Relaxed structures from a DFT study of Ge on Cu's site at the 1/2⟨110⟩ edge dislocation in Cu (Fm-3m)

They can include metastable forms and reference structures, such as a clean host or a free molecule. Learned potentials proposed many of the starting structures, and made any amorphous part.

The defect in the dipole's cell (Cu743Ge), relaxed in PBEsol with the first 502 atoms held:
744
Lattice="39.2928 0 0 0.0652 24.6673 2.1821 0 0 8.7284" pbc="T T T"
Cu 12.999 1.242 0.629
Cu 15.63 1.194 0.639
Cu 18.799 7.198 0.646
Cu 26.096 0.787 0.714
Cu 28.706 0.751 0.716
Cu 31.32 0.75 0.717
Cu 33.928 0.782 0.716
Cu 23.487 0.863 0.704
Cu 36.534 0.855 0.705
Cu 20.872 0.974 0.684
Cu 39.145 0.963 0.687
Cu 18.251 1.096 0.66
Cu 4.413 7.314 0.707
Cu 16.393 7.328 0.745
Cu 6.801 7.376 0.841
Cu 14.007 7.36 0.882
Cu 9.194 7.347 0.952
Cu 11.606 7.337 0.968
Cu 11.69 3.262 1.247
Cu 1.09 3.043 1.344
Cu 19.637 3.057 1.338
Cu 3.714 3.163 1.313
Cu 6.355 3.248 1.277
Cu 14.358 3.248 1.267
Cu 17.007 3.177 1.303
Cu 9.016 3.266 1.251
Cu 25.071 9.005 1.345
Cu 27.552 8.967 1.328
Cu 30.038 8.955 1.322
Cu 32.524 8.962 1.328
Cu 35.009 8.998 1.342
Cu 27.433 2.8 1.384
Cu 30.016 2.782 1.385
Cu 32.599 2.797 1.386
Cu 35.184 2.846 1.381
Cu 22.25 2.94 1.364
Cu 24.846 2.852 1.379
Cu 37.776 2.931 1.367
Cu 22.6 9.085 1.366
Cu 37.483 9.075 1.36
Cu 0.648 9.191 1.385
Cu 20.147 9.207 1.397
Cu 17.708 9.346 1.448
Cu 25.18 15.216 1.362
Cu 34.923 15.206 1.37
Cu 22.742 15.31 1.433
Cu 15.269 9.433 1.52
Cu 20.303 15.45 1.482
Cu 17.848 15.568 1.511
Cu 12.832 9.444 1.587
Cu 10.356 5.27 1.825
Cu 13.034 5.269 1.841
Cu 4.961 5.233 1.935
Cu 15.742 5.24 1.909
Cu 7.671 5.276 1.856
Cu 28.846 17.306 1.912
Cu 31.258 17.299 1.918
Cu 21.044 5.02 2.031
Cu 38.989 5.01 2.039
Cu 2.3 5.124 2.001
Cu 18.425 5.138 1.986
Cu 26.448 17.282 2.005
Cu 33.654 17.268 2.021
Cu 28.745 4.833 2.072
Cu 31.298 4.831 2.073
Cu 23.625 4.925 2.056
Cu 26.189 4.862 2.068
Cu 33.853 4.858 2.071
Cu 36.414 4.918 2.061
Cu 28.811 11.034 2.053
Cu 31.277 11.031 2.054
Cu 33.744 11.046 2.075
Cu 23.883 11.112 2.106
Cu 26.346 11.054 2.075
Cu 36.209 11.102 2.103
Cu 21.429 11.22 2.137
Cu 24.061 17.325 2.143
Cu 18.982 11.357 2.171
Cu 16.533 11.468 2.212
Cu 21.652 17.459 2.234
Cu 27.432 23.404 2.246
Cu 30.076 23.39 2.249
Cu 32.718 23.4 2.246
Cu 24.803 23.457 2.235
Cu 35.344 23.451 2.234
Cu 22.181 23.559 2.213
Cu 19.561 23.681 2.189
Cu 16.947 23.789 2.17
Cu 19.193 17.585 2.266
Cu 14.316 1.224 2.814
Cu 16.941 1.15 2.831
Cu 24.998 6.94 2.784
Cu 27.512 6.899 2.781
Cu 30.03 6.886 2.78
Cu 32.547 6.896 2.782
Cu 35.064 6.934 2.784
Cu 22.495 7.017 2.787
Cu 37.572 7.008 2.784
Cu 0.765 7.115 2.794
Cu 20.02 7.13 2.805
Cu 3.209 7.248 2.841
Cu 25.143 13.148 2.826
Cu 27.597 13.119 2.782
Cu 30.048 13.114 2.764
Cu 32.5 13.112 2.784
Cu 34.956 13.138 2.828
Cu 30.013 0.746 2.898
Cu 24.791 0.82 2.893
Cu 27.4 0.765 2.898
Cu 32.625 0.761 2.899
Cu 35.231 0.814 2.894
Cu 22.18 0.915 2.877
Cu 37.838 0.906 2.879
Cu 19.562 1.036 2.854
Cu 17.591 7.269 2.869
Cu 22.69 13.235 2.871
Cu 20.244 13.369 2.907
Cu 17.794 13.494 2.938
Cu 5.608 7.36 2.953
Cu 15.2 7.36 2.996
Cu 20.692 19.578 3.042
Cu 18.099 19.684 3.009
Cu 12.81 7.347 3.118
Cu 7.995 7.365 3.088
Cu 23.334 19.458 3.099
Cu 10.399 7.336 3.155
Cu 26.039 19.384 3.182
Cu 28.735 19.375 3.229
Cu 31.409 19.37 3.226
Cu 34.108 19.375 3.173
Cu 7.683 3.263 3.444
Cu 10.353 3.264 3.428
Cu 13.026 3.259 3.437
Cu 20.946 2.996 3.534
Cu 39.077 2.984 3.539
Cu 2.4 3.104 3.512
Cu 18.324 3.12 3.504
Cu 5.032 3.214 3.477
Cu 15.685 3.222 3.467
Cu 23.833 9.04 3.537
Cu 26.311 8.982 3.518
Cu 28.795 8.958 3.506
Cu 31.281 8.956 3.506
Cu 33.767 8.975 3.517
Cu 36.248 9.031 3.533
Cu 26.4 15.2 3.506
Cu 28.835 15.202 3.456
Cu 31.267 15.197 3.458
Cu 33.703 15.189 3.514
Cu 26.14 2.821 3.565
Cu 28.725 2.787 3.567
Cu 31.308 2.786 3.568
Cu 33.891 2.817 3.567
Cu 23.549 2.892 3.555
Cu 36.479 2.884 3.558
Cu 21.371 9.142 3.562
Cu 38.715 9.129 3.553
Cu 18.926 9.278 3.602
Cu 36.143 15.245 3.589
Cu 23.96 15.253 3.582
Cu 21.523 15.38 3.643
Cu 14.05 9.445 3.74
Cu 16.489 9.4 3.664
Cu 19.077 15.513 3.68
Cu 16.613 15.611 3.704
Cu 22.108 21.536 3.732
Cu 19.487 21.659 3.703
Cu 16.885 21.76 3.683
Cu 24.745 21.429 3.769
Cu 27.402 21.386 3.801
Cu 30.075 21.38 3.811
Cu 32.746 21.379 3.798
Cu 35.399 21.422 3.766
Cu 9.018 5.274 4.016
Cu 11.693 5.269 4.009
Cu 17.093 5.196 4.133
Cu 6.315 5.265 4.074
Cu 14.385 5.262 4.051
Cu 27.644 17.294 4.13
Cu 30.053 17.308 4.084
Cu 32.459 17.282 4.141
Cu 24.909 4.889 4.246
Cu 35.132 4.884 4.25
Cu 22.338 4.968 4.228
Cu 37.699 4.961 4.234
Cu 0.993 5.065 4.204
Cu 19.741 5.077 4.194
Cu 3.622 5.183 4.154
Cu 27.579 11.041 4.244
Cu 30.044 11.031 4.232
Cu 32.511 11.035 4.245
Cu 27.468 4.844 4.253
Cu 30.021 4.828 4.255
Cu 32.575 4.841 4.255
Cu 25.114 11.077 4.273
Cu 34.978 11.068 4.271
Cu 37.438 11.149 4.3
Cu 22.654 11.16 4.304
Cu 20.205 11.288 4.336
Cu 25.255 17.287 4.257
Cu 34.846 17.277 4.274
Cu 15.642 23.831 4.346
Cu 17.758 11.419 4.373
Cu 15.305 11.501 4.418
Cu 22.862 17.388 4.38
Cu 20.428 17.526 4.438
Cu 26.115 23.425 4.424
Cu 28.753 23.394 4.43
Cu 31.399 23.391 4.43
Cu 34.033 23.419 4.424
Cu 23.492 23.503 4.407
Cu 36.653 23.495 4.406
Cu 20.87 23.62 4.383
Cu 18.253 23.739 4.361
Cu 17.949 17.636 4.453
Cu 20.872 0.974 5.048
Cu 18.251 1.096 5.024
Cu 12.999 1.242 4.993
Cu 15.63 1.194 5.003
Cu 26.254 6.915 4.964
Cu 28.771 6.889 4.962
Cu 31.288 6.888 4.963
Cu 33.806 6.911 4.966
Cu 23.744 6.974 4.967
Cu 36.32 6.966 4.966
Cu 21.253 7.069 4.975
Cu 38.819 7.058 4.969
Cu 1.993 7.179 4.992
Cu 18.799 7.198 5.011
Cu 26.37 13.128 4.984
Cu 28.823 13.116 4.951
Cu 31.274 13.112 4.952
Cu 33.728 13.119 4.987
Cu 23.916 13.183 5.031
Cu 36.183 13.174 5.033
Cu 26.096 0.787 5.079
Cu 28.706 0.751 5.08
Cu 31.32 0.75 5.081
Cu 33.928 0.782 5.08
Cu 23.487 0.863 5.068
Cu 36.534 0.855 5.07
Cu 39.145 0.963 5.051
Cu 4.413 7.314 5.071
Cu 16.393 7.328 5.109
Cu 21.467 13.3 5.072
Cu 19.02 13.436 5.105
Cu 16.565 13.54 5.136
Cu 6.801 7.376 5.206
Cu 14.007 7.36 5.246
Cu 22.005 19.517 5.248
Cu 19.391 19.634 5.205
Cu 16.812 19.727 5.182
Cu 9.194 7.347 5.316
Cu 11.606 7.337 5.332
Cu 24.681 19.411 5.322
Cu 35.464 19.403 5.313
Cu 27.392 19.376 5.395
Cu 30.071 19.374 5.415
Cu 32.754 19.367 5.389
Cu 6.355 3.248 5.641
Cu 14.358 3.248 5.632
Cu 9.016 3.266 5.615
Cu 11.69 3.262 5.612
Cu 30.051 15.202 5.632
Cu 27.433 2.8 5.749
Cu 35.184 2.846 5.746
Cu 22.25 2.94 5.728
Cu 24.846 2.852 5.743
Cu 37.776 2.931 5.731
Cu 1.09 3.043 5.708
Cu 19.637 3.057 5.702
Cu 3.714 3.163 5.677
Cu 17.007 3.177 5.668
Cu 25.071 9.005 5.709
Cu 27.552 8.967 5.693
Cu 30.038 8.955 5.686
Cu 32.524 8.962 5.692
Cu 35.009 8.998 5.707
Cu 22.6 9.085 5.73
Cu 37.483 9.075 5.724
Cu 25.18 15.216 5.727
Cu 27.619 15.199 5.657
Cu 32.484 15.189 5.662
Cu 34.923 15.206 5.734
Cu 30.016 2.782 5.75
Cu 32.599 2.797 5.75
Cu 0.648 9.191 5.75
Cu 20.147 9.207 5.761
Cu 17.708 9.346 5.812
Cu 22.742 15.31 5.798
Cu 20.303 15.45 5.846
Cu 15.269 9.433 5.884
Cu 17.848 15.568 5.875
Cu 23.424 21.477 5.933
Cu 20.795 21.598 5.898
Cu 18.184 21.713 5.874
Cu 12.832 9.444 5.951
Cu 26.071 21.399 5.969
Cu 28.737 21.382 5.991
Cu 31.411 21.378 5.99
Cu 34.075 21.391 5.966
Cu 7.671 5.276 6.22
Cu 10.356 5.27 6.189
Cu 13.034 5.268 6.205
Cu 18.425 5.138 6.35
Cu 4.961 5.233 6.299
Cu 15.742 5.24 6.273
Cu 28.846 17.306 6.276
Cu 31.258 17.299 6.282
Cu 28.745 4.833 6.436
Cu 31.298 4.831 6.437
Cu 23.625 4.925 6.421
Cu 26.189 4.862 6.432
Cu 33.853 4.858 6.435
Cu 36.414 4.918 6.425
Cu 21.044 5.02 6.395
Cu 38.989 5.01 6.403
Cu 2.3 5.124 6.365
Cu 28.811 11.034 6.417
Cu 31.277 11.031 6.418
Cu 33.744 11.046 6.439
Cu 26.346 11.054 6.439
Cu 26.448 17.282 6.369
Cu 33.654 17.268 6.385
Cu 23.883 11.112 6.471
Cu 36.209 11.102 6.468
Cu 21.429 11.22 6.501
Cu 18.982 11.357 6.535
Cu 24.061 17.325 6.507
Cu 16.947 23.789 6.534
Cu 16.533 11.468 6.577
Cu 21.652 17.459 6.599
Cu 19.193 17.585 6.631
Cu 27.432 23.404 6.61
Cu 30.076 23.39 6.613
Cu 32.718 23.4 6.61
Cu 24.803 23.457 6.599
Cu 35.344 23.451 6.598
Cu 22.181 23.559 6.577
Cu 19.561 23.681 6.553
Cu 24.998 6.94 7.148
Cu 27.512 6.899 7.145
Cu 30.03 6.886 7.144
Cu 32.547 6.896 7.146
Cu 35.064 6.934 7.148
Cu 37.572 7.008 7.148
Cu 27.597 13.119 7.146
Cu 30.049 13.114 7.128
Cu 32.5 13.112 7.148
Cu 22.18 0.915 7.241
Cu 37.838 0.906 7.243
Cu 19.562 1.036 7.218
Cu 14.316 1.224 7.178
Cu 16.941 1.15 7.195
Cu 22.495 7.017 7.151
Cu 0.765 7.115 7.157
Cu 20.02 7.13 7.168
Cu 3.209 7.248 7.204
Cu 17.591 7.269 7.233
Cu 25.143 13.148 7.19
Cu 34.956 13.138 7.192
Cu 22.69 13.235 7.235
Cu 30.013 0.746 7.262
Cu 24.791 0.82 7.256
Cu 27.4 0.765 7.262
Cu 32.625 0.761 7.263
Cu 35.231 0.814 7.258
Cu 5.608 7.36 7.316
Cu 20.244 13.369 7.271
Cu 17.794 13.494 7.303
Cu 15.2 7.36 7.36
Cu 20.692 19.578 7.406
Cu 18.099 19.684 7.374
Cu 10.399 7.336 7.519
Cu 12.809 7.347 7.482
Cu 7.995 7.365 7.452
Cu 26.039 19.384 7.546
Cu 34.108 19.375 7.537
Cu 23.334 19.458 7.463
Cu 28.735 19.375 7.593
Cu 31.409 19.37 7.59
Cu 5.032 3.214 7.841
Cu 15.685 3.222 7.83
Cu 7.683 3.263 7.808
Cu 10.353 3.264 7.792
Cu 13.026 3.259 7.801
Cu 28.835 15.202 7.82
Cu 31.267 15.197 7.823
Cu 26.14 2.821 7.929
Cu 28.725 2.787 7.931
Cu 31.308 2.786 7.932
Cu 33.891 2.817 7.931
Cu 23.549 2.892 7.919
Cu 36.479 2.884 7.921
Cu 20.946 2.996 7.898
Cu 39.077 2.984 7.902
Cu 2.4 3.104 7.875
Cu 18.324 3.12 7.868
Cu 23.833 9.04 7.901
Cu 26.311 8.982 7.882
Cu 28.795 8.958 7.869
Cu 31.281 8.956 7.869
Cu 33.767 8.975 7.881
Cu 36.248 9.031 7.896
Cu 21.371 9.142 7.926
Cu 38.715 9.129 7.917
Cu 26.4 15.2 7.871
Cu 33.703 15.189 7.878
Cu 23.96 15.253 7.947
Cu 18.926 9.278 7.965
Cu 16.489 9.4 8.028
Cu 36.143 15.245 7.954
Cu 21.523 15.379 8.007
Cu 19.077 15.513 8.045
Cu 16.885 21.76 8.048
Cu 14.05 9.445 8.104
Cu 16.613 15.611 8.069
Cu 24.745 21.429 8.134
Cu 35.399 21.422 8.13
Cu 22.108 21.536 8.097
Cu 19.487 21.659 8.067
Cu 27.402 21.386 8.165
Cu 30.075 21.38 8.176
Cu 32.746 21.379 8.162
Cu 6.315 5.265 8.438
Cu 9.018 5.274 8.38
Cu 11.693 5.269 8.373
Cu 14.385 5.262 8.414
Cu 30.053 17.308 8.448
Cu 3.622 5.183 8.518
Cu 17.093 5.196 8.497
Cu 27.644 17.294 8.494
Cu 32.459 17.282 8.506
Cu 27.468 4.844 8.616
Cu 30.021 4.828 8.618
Cu 32.575 4.841 8.619
Cu 24.909 4.889 8.609
Cu 35.132 4.884 8.613
Cu 22.338 4.968 8.592
Cu 37.699 4.961 8.597
Cu 0.993 5.065 8.568
Cu 19.741 5.077 8.558
Cu 27.579 11.041 8.608
Cu 30.044 11.031 8.596
Cu 32.511 11.035 8.608
Cu 25.114 11.077 8.637
Cu 34.978 11.068 8.635
Cu 25.255 17.287 8.622
Cu 34.846 17.277 8.638
Cu 37.438 11.149 8.663
Cu 22.654 11.16 8.668
Cu 20.205 11.288 8.699
Cu 17.758 11.419 8.737
Cu 22.862 17.388 8.744
Cu 20.87 23.62 8.748
Cu 18.253 23.739 8.725
Cu 15.642 23.831 8.711
Cu 15.305 11.501 8.782
Cu 20.428 17.526 8.803
Cu 17.949 17.636 8.818
Cu 26.115 23.425 8.789
Cu 28.753 23.394 8.795
Cu 31.399 23.391 8.795
Cu 34.033 23.419 8.789
Cu 23.492 23.503 8.771
Cu 36.653 23.495 8.771
Cu 26.254 6.915 9.328
Cu 28.771 6.889 9.326
Cu 31.288 6.888 9.327
Cu 33.806 6.911 9.329
Cu 23.744 6.974 9.331
Cu 36.32 6.966 9.33
Cu 21.253 7.069 9.338
Cu 38.819 7.058 9.332
Cu 26.37 13.128 9.349
Cu 28.823 13.116 9.315
Cu 31.274 13.112 9.317
Cu 1.993 7.179 9.356
Cu 33.728 13.119 9.352
Cu 23.916 13.183 9.396
Cu 36.183 13.174 9.398
Cu 21.467 13.3 9.436
Cu 19.02 13.436 9.47
Cu 16.565 13.54 9.501
Cu 16.812 19.727 9.546
Cu 22.005 19.517 9.613
Cu 19.391 19.634 9.57
Cu 24.681 19.411 9.687
Cu 35.464 19.403 9.677
Cu 27.392 19.376 9.76
Cu 30.071 19.374 9.78
Cu 32.754 19.367 9.753
Cu 27.619 15.199 10.022
Cu 30.051 15.202 9.997
Cu 32.484 15.189 10.027
Cu 18.184 21.713 10.239
Cu 26.071 21.399 10.334
Cu 34.075 21.391 10.331
Cu 23.424 21.477 10.297
Cu 20.795 21.598 10.263
Cu 28.737 21.382 10.356
Cu 31.411 21.378 10.355
Cu 5.089 1.186 0.642
Cu 7.713 1.242 0.629
Cu 10.354 1.255 0.626
Cu 2.47 1.083 0.664
Cu 3.089 9.327 1.431
Cu 37.36 15.303 1.439
Cu 5.527 9.431 1.499
Cu 0.505 15.44 1.484
Cu 2.959 15.559 1.516
Cu 5.434 15.638 1.538
Cu 15.377 15.644 1.532
Cu 12.896 15.679 1.546
Cu 10.399 9.441 1.607
Cu 7.966 9.454 1.573
Cu 7.924 15.678 1.552
Cu 10.412 15.689 1.557
Cu 38.664 11.207 2.131
Cu 1.818 11.341 2.164
Cu 4.265 11.457 2.204
Cu 36.039 17.32 2.158
Cu 38.453 17.452 2.243
Cu 37.961 23.551 2.214
Cu 1.286 23.671 2.192
Cu 3.899 23.782 2.17
Cu 6.506 23.859 2.157
Cu 9.114 23.896 2.157
Cu 11.728 23.896 2.16
Cu 14.34 23.863 2.161
Cu 6.721 11.519 2.251
Cu 9.175 11.529 2.287
Cu 11.626 11.527 2.291
Cu 14.078 11.518 2.259
Cu 1.62 17.576 2.271
Cu 4.116 17.67 2.275
Cu 6.637 17.73 2.277
Cu 14.192 17.732 2.276
Cu 16.701 17.678 2.273
Cu 9.163 17.756 2.279
Cu 11.678 17.756 2.279
Cu 3.78 1.14 2.835
Cu 6.399 1.223 2.816
Cu 9.031 1.253 2.808
Cu 11.677 1.251 2.809
Cu 1.16 1.023 2.858
Cu 37.407 13.226 2.871
Cu 0.559 13.356 2.905
Cu 3.008 13.482 2.937
Cu 5.468 13.565 2.969
Cu 7.938 13.602 2.997
Cu 10.405 13.611 3.007
Cu 12.871 13.603 2.996
Cu 15.335 13.572 2.969
Cu 0.144 19.568 3.041
Cu 2.732 19.675 3.006
Cu 5.302 19.756 2.986
Cu 7.868 19.803 2.98
Cu 10.424 19.817 2.983
Cu 12.975 19.804 2.989
Cu 15.531 19.761 2.994
Cu 36.805 19.451 3.092
Cu 1.87 9.258 3.587
Cu 4.307 9.387 3.644
Cu 38.577 15.371 3.647
Cu 6.747 9.45 3.72
Cu 1.727 15.501 3.682
Cu 4.193 15.601 3.705
Cu 6.678 15.652 3.718
Cu 9.169 15.683 3.735
Cu 11.657 15.684 3.733
Cu 14.137 15.665 3.722
Cu 38.031 21.528 3.732
Cu 1.355 21.649 3.705
Cu 3.956 21.755 3.68
Cu 6.544 21.827 3.666
Cu 14.297 21.828 3.676
Cu 9.129 21.861 3.668
Cu 11.713 21.86 3.674
Cu 9.184 9.446 3.779
Cu 11.616 9.44 3.786
Cu 0.595 11.273 4.329
Cu 5.203 23.826 4.345
Cu 7.809 23.883 4.339
Cu 10.419 23.899 4.341
Cu 13.034 23.883 4.342
Cu 3.04 11.404 4.364
Cu 5.492 11.495 4.409
Cu 37.241 17.383 4.392
Cu 0.385 17.516 4.444
Cu 5.366 17.703 4.44
Cu 7.909 17.745 4.441
Cu 39.271 23.61 4.384
Cu 2.595 23.728 4.363
Cu 7.949 11.526 4.454
Cu 10.401 11.528 4.475
Cu 12.851 11.525 4.461
Cu 2.864 17.626 4.454
Cu 12.935 17.747 4.459
Cu 15.447 17.709 4.456
Cu 10.422 17.757 4.459
Cu 2.469 1.084 5.029
Cu 5.088 1.188 5.006
Cu 7.713 1.244 4.994
Cu 10.354 1.255 4.991
Cu 38.63 13.289 5.071
Cu 1.782 13.423 5.103
Cu 4.236 13.527 5.134
Cu 6.703 13.584 5.166
Cu 9.173 13.606 5.186
Cu 11.638 13.609 5.186
Cu 14.103 13.592 5.166
Cu 38.128 19.509 5.245
Cu 1.441 19.624 5.205
Cu 4.008 19.728 5.173
Cu 6.585 19.802 5.152
Cu 9.156 19.822 5.159
Cu 11.7 19.814 5.169
Cu 14.252 19.786 5.172
Cu 3.089 9.328 5.795
Cu 37.359 15.303 5.803
Cu 0.504 15.439 5.849
Cu 5.526 9.429 5.863
Cu 7.967 9.452 5.937
Cu 2.957 15.557 5.876
Cu 5.426 15.619 5.894
Cu 15.377 15.644 5.896
Cu 7.932 15.658 5.91
Cu 10.414 15.686 5.917
Cu 12.897 15.678 5.911
Cu 36.717 21.47 5.931
Cu 39.341 21.589 5.899
Cu 2.655 21.707 5.875
Cu 5.249 21.799 5.856
Cu 13.005 21.848 5.857
Cu 15.59 21.799 5.861
Cu 7.837 21.852 5.851
Cu 10.422 21.866 5.855
Cu 10.4 9.441 5.971
Cu 38.665 11.208 6.496
Cu 1.818 11.341 6.528
Cu 36.04 17.32 6.522
Cu 3.899 23.784 6.535
Cu 6.505 23.865 6.522
Cu 9.114 23.897 6.522
Cu 11.728 23.896 6.524
Cu 14.339 23.863 6.525
Cu 4.266 11.457 6.568
Cu 6.721 11.513 6.615
Cu 14.078 11.518 6.624
Cu 38.453 17.452 6.608
Cu 1.618 17.576 6.635
Cu 4.1 17.671 6.641
Ge 6.638 17.734 6.641
Cu 14.192 17.732 6.64
Cu 16.701 17.678 6.637
Cu 9.18 17.755 6.643
Cu 11.681 17.756 6.643
Cu 37.962 23.55 6.577
Cu 1.286 23.671 6.556
Cu 9.175 11.528 6.651
Cu 11.626 11.527 6.654
Cu 1.159 1.024 7.222
Cu 3.779 1.14 7.199
Cu 6.399 1.222 7.18
Cu 9.031 1.253 7.173
Cu 11.678 1.252 7.174
Cu 37.408 13.226 7.235
Cu 0.56 13.358 7.27
Cu 3.009 13.482 7.301
Cu 5.47 13.562 7.333
Cu 15.334 13.572 7.334
Cu 7.937 13.599 7.361
Cu 10.404 13.609 7.371
Cu 12.869 13.604 7.361
Cu 0.144 19.569 7.404
Cu 2.729 19.678 7.375
Cu 5.289 19.777 7.36
Cu 7.879 19.822 7.353
Cu 10.426 19.819 7.352
Cu 12.976 19.805 7.352
Cu 15.531 19.761 7.358
Cu 36.806 19.451 7.457
Cu 1.87 9.259 7.952
Cu 4.307 9.387 8.009
Cu 38.577 15.372 8.011
Cu 1.729 15.504 8.048
Cu 3.95 21.759 8.048
Cu 6.545 21.831 8.034
Cu 14.297 21.829 8.04
Cu 9.133 21.864 8.036
Cu 11.715 21.861 8.039
Cu 6.747 9.449 8.085
Cu 9.184 9.446 8.143
Cu 4.187 15.596 8.078
Cu 6.679 15.646 8.102
Cu 9.176 15.677 8.107
Cu 11.655 15.687 8.099
Cu 14.138 15.666 8.087
Cu 38.031 21.529 8.096
Cu 1.352 21.65 8.07
Cu 11.615 9.441 8.15
Cu 0.595 11.274 8.693
Cu 3.042 11.406 8.73
Cu 39.27 23.61 8.749
Cu 2.593 23.73 8.728
Cu 5.202 23.827 8.709
Cu 7.809 23.884 8.703
Cu 10.422 23.9 8.706
Cu 13.034 23.884 8.706
Cu 5.493 11.496 8.773
Cu 7.948 11.527 8.818
Cu 10.4 11.529 8.84
Cu 12.851 11.526 8.825
Cu 37.241 17.383 8.756
Cu 0.385 17.518 8.809
Cu 2.864 17.629 8.823
Cu 5.367 17.707 8.84
Cu 7.909 17.748 8.842
Cu 12.936 17.748 8.824
Cu 15.447 17.709 8.82
Cu 10.422 17.76 8.828
Cu 38.63 13.289 9.435
Cu 1.784 13.424 9.468
Cu 4.239 13.53 9.501
Cu 6.703 13.588 9.533
Cu 14.102 13.593 9.531
Cu 4.016 19.722 9.545
Cu 6.587 19.796 9.54
Cu 9.149 19.817 9.532
Cu 11.703 19.816 9.535
Cu 14.253 19.787 9.537
Cu 9.17 13.608 9.553
Cu 11.636 13.61 9.551
Cu 38.128 19.509 9.609
Cu 1.438 19.626 9.571
Cu 2.655 21.706 10.24
Cu 5.249 21.796 10.219
Cu 7.84 21.849 10.214
Cu 13.006 21.85 10.221
Cu 15.591 21.8 10.225
Cu 10.424 21.865 10.219
Cu 36.716 21.47 10.295
Cu 39.34 21.591 10.265
